Relaxed structures from a DFT study of the reaction CH3(g) + H* → CH4(g) (abstraction by a radical) at a surface Ga atom on H-covered GaN(0001)

They can include metastable forms and reference structures, such as a clean host or a free molecule. Learned potentials proposed many of the starting structures, and made any amorphous part.

A slab (B3CF9Ga48H21N48, net moment 1 μB), relaxed in r2SCAN+rVV10 with the first 45 atoms held:
130
Lattice="11.0051 0 0 -5.5026 9.5307 0 0 0 27.5" pbc="T T F"
F 3.091 1.156 6
F 8.459 2.099 6
F -0.544 3.099 6
F -2.412 4.332 6
F 2.956 5.276 6
F 4.958 6.276 6
F 3.091 7.509 6
F -2.546 8.453 6
F -0.544 9.453 6
B 3.668 0 6.457
B -1.834 3.177 6.457
B 3.668 6.354 6.457
H 9.171 0 6.987
H 0.917 1.588 6.987
H 6.42 1.588 6.987
H 3.668 3.177 6.987
H 0.917 4.765 6.987
H 6.42 4.765 6.987
H -1.834 6.354 6.987
H -4.585 7.942 6.987
H 0.917 7.942 6.987
N 3.668 0 7.997
N 9.171 0 7.997
N 0.917 1.588 7.997
N 6.42 1.588 7.997
N -1.834 3.177 7.997
N 3.668 3.177 7.997
N 0.917 4.765 7.997
N 6.42 4.765 7.997
N -1.834 6.354 7.997
N 3.668 6.354 7.997
N -4.585 7.942 7.997
N 0.917 7.942 7.997
Ga 1.834 0 8.635
Ga 7.337 0 8.635
Ga -0.917 1.588 8.635
Ga 4.586 1.588 8.635
Ga 1.834 3.177 8.635
Ga 7.337 3.177 8.635
Ga -0.917 4.765 8.635
Ga 4.585 4.765 8.635
Ga -3.668 6.354 8.635
Ga 1.834 6.354 8.635
Ga -0.917 7.942 8.635
Ga 4.585 7.942 8.635
N 1.83 0 10.577
N 7.335 0 10.567
N -0.914 1.585 10.58
N 4.587 1.592 10.577
N 1.835 3.176 10.567
N 7.332 3.176 10.58
N -0.916 4.77 10.58
N 4.587 4.761 10.58
N -3.668 6.355 10.567
N 1.829 6.355 10.58
N -0.915 7.939 10.577
N 4.589 7.946 10.58
Ga 3.668 0 11.222
Ga 9.169 0 11.223
Ga 0.92 1.587 11.229
Ga 6.417 1.587 11.229
Ga -1.834 3.177 11.221
Ga 3.669 3.174 11.229
Ga 0.918 4.764 11.223
Ga 6.421 4.767 11.223
Ga -1.834 6.357 11.229
Ga 3.668 6.354 11.223
Ga -4.583 7.944 11.229
Ga 0.914 7.944 11.229
N 3.668 0 13.175
N 9.163 -0.001 13.158
N 0.925 1.589 13.166
N 6.416 1.581 13.166
N -1.834 3.177 13.185
N 3.664 3.17 13.166
N 0.922 4.759 13.158
N 6.423 4.773 13.158
N -1.839 6.36 13.166
N 3.668 6.354 13.187
N -4.578 7.942 13.166
N 0.913 7.949 13.166
Ga 1.829 0 13.823
Ga -0.902 1.563 13.798
Ga 4.588 1.593 13.822
Ga 7.307 3.177 13.798
Ga 4.599 4.739 13.8
Ga -0.902 4.791 13.798
Ga 1.804 6.355 13.8
Ga -0.915 7.937 13.823
Ga 4.601 7.967 13.8
Ga 7.335 -0.001 13.851
Ga 1.835 3.176 13.851
Ga -3.668 6.355 13.851
N 1.816 0.002 15.772
N 7.336 -0.001 15.761
N 4.596 1.603 15.773
N 10.093 1.565 15.755
N 1.835 3.176 15.761
N 7.314 3.183 15.755
N 4.6 4.747 15.759
N -0.9 4.781 15.755
N 1.811 6.35 15.759
N -3.669 6.355 15.761
N -0.91 7.925 15.772
N 4.593 7.964 15.759
Ga -1.834 3.177 16.03
Ga 3.668 6.354 16.033
Ga 3.668 0 16.249
Ga 9.143 -0.001 16.515
Ga 0.921 1.608 16.501
Ga 6.434 1.575 16.501
Ga 3.65 3.178 16.507
Ga 0.932 4.741 16.515
Ga 6.433 4.79 16.515
Ga -1.853 6.348 16.501
Ga 6.428 7.926 16.507
Ga 0.927 7.958 16.507
H 9.177 0.001 18.063
H 0.877 1.609 18.053
H 6.457 1.612 18.053
H 3.671 3.199 18.058
H 0.913 4.77 18.063
H 6.417 4.759 18.063
H -1.832 6.309 18.053
H 0.935 7.928 18.058
H 6.398 7.934 18.058
C -1.836 9.528 18.469
H 4.705 0.262 18.641
H 2.918 0.765 18.64
H -2.127 8.497 18.642
